Relaxed surfaces of BiSc6Se5 (C2/m)

Miller indices refer to the conventional cell with roughly a = 6.8 Å, b = 11.8 Å, c = 6.8 Å, beta = 109.5°. A slab's termination, or an adsorbate's site, needn't be the most stable one. Unless it was free, the lattice is the bulk crystal's, which may come from another functional.

A (10-1) slab with Sc4Se10 beyond the crystal's formula (Bi8Sc52Se50), relaxed in r2SCAN:
110
Lattice="11.7785 0 0 0 15.7192 0 0 0 26.2857" pbc="T T F"
Bi 5.889 13.797 7.088
Se 1.882 1.924 7.528
Se 9.896 1.924 7.528
Se 1.826 5.963 7.502
Se 9.952 5.963 7.502
Se 1.891 9.949 7.521
Se 9.888 9.949 7.521
Se 1.958 13.801 7.513
Se 9.82 13.801 7.513
Se 5.889 1.881 7.57
Sc 0 4.049 7.628
Se 5.889 10.011 7.592
Sc 0 7.886 7.743
Sc 0 11.857 7.719
Sc 0 0.011 7.848
Sc 3.901 0.141 7.803
Sc 7.877 0.141 7.803
Sc 3.895 11.749 7.819
Sc 7.883 11.749 7.819
Sc 2.072 6.027 10.134
Sc 9.707 6.027 10.134
Sc 5.889 2.114 10.17
Sc 5.889 9.818 10.192
Sc 2.037 1.891 10.281
Sc 9.741 1.891 10.281
Se 0 7.898 10.317
Se 4.004 7.854 10.341
Se 7.775 7.854 10.341
Sc 2.077 9.745 10.3
Sc 9.701 9.745 10.3
Sc 5.889 13.782 10.27
Sc 1.989 13.937 10.33
Sc 9.789 13.937 10.33
Se 3.998 0.05 10.426
Se 7.78 0.05 10.426
Se 0 0.067 10.402
Bi 0 3.981 10.417
Se 3.937 4.017 10.352
Se 7.841 4.017 10.352
Se 3.912 11.841 10.426
Se 7.866 11.841 10.426
Bi 0 11.806 10.487
Sc 5.889 5.918 10.651
Sc 0 7.95 12.937
Sc 0 0.05 12.993
Se 5.889 13.795 13.029
Se 1.97 2.011 13.143
Bi 5.889 2.011 13.143
Se 9.808 2.011 13.143
Sc 3.834 4.061 13.129
Sc 7.945 4.061 13.129
Se 1.906 5.943 13.091
Se 9.872 5.943 13.091
Sc 3.83 7.819 13.135
Sc 7.948 7.819 13.135
Se 1.98 9.87 13.143
Bi 5.889 9.87 13.143
Se 9.798 9.87 13.143
Sc 3.83 11.922 13.15
Sc 7.948 11.922 13.15
Se 1.906 13.797 13.194
Se 9.872 13.797 13.194
Sc 3.834 15.679 13.157
Sc 7.945 15.679 13.157
Sc 0 3.971 13.293
Se 5.889 5.945 13.257
Sc 0 11.79 13.349
Sc 5.889 13.823 15.635
Bi 0 7.935 15.799
Bi 0 0.041 15.869
Se 3.937 0.004 15.934
Se 7.841 0.004 15.934
Se 0 3.954 15.884
Se 3.998 3.971 15.859
Se 7.78 3.971 15.859
Se 3.912 7.899 15.859
Se 7.866 7.899 15.859
Se 4.004 11.887 15.945
Se 7.775 11.887 15.945
Sc 2.037 2.13 16.005
Sc 9.741 2.13 16.005
Sc 1.989 5.803 15.956
Sc 9.789 5.803 15.956
Sc 5.889 5.959 16.016
Sc 2.077 9.996 15.985
Sc 9.701 9.996 15.985
Se 0 11.842 15.969
Sc 5.889 1.907 16.116
Sc 5.889 9.923 16.094
Sc 2.072 13.713 16.152
Sc 9.707 13.713 16.152
Sc 0 4.01 18.438
Sc 3.901 3.881 18.482
Sc 7.877 3.881 18.482
Sc 3.895 7.991 18.467
Sc 7.883 7.991 18.467
Sc 0 11.854 18.542
Sc 0 7.884 18.567
Se 5.889 2.14 18.715
Se 5.889 9.73 18.694
Sc 0 15.692 18.658
Se 1.882 2.098 18.758
Se 9.896 2.098 18.758
Se 1.958 5.94 18.772
Se 9.82 5.94 18.772
Se 1.891 9.791 18.764
Se 9.888 9.791 18.764
Se 1.826 13.777 18.784
Se 9.952 13.777 18.784
Bi 5.889 5.943 19.198
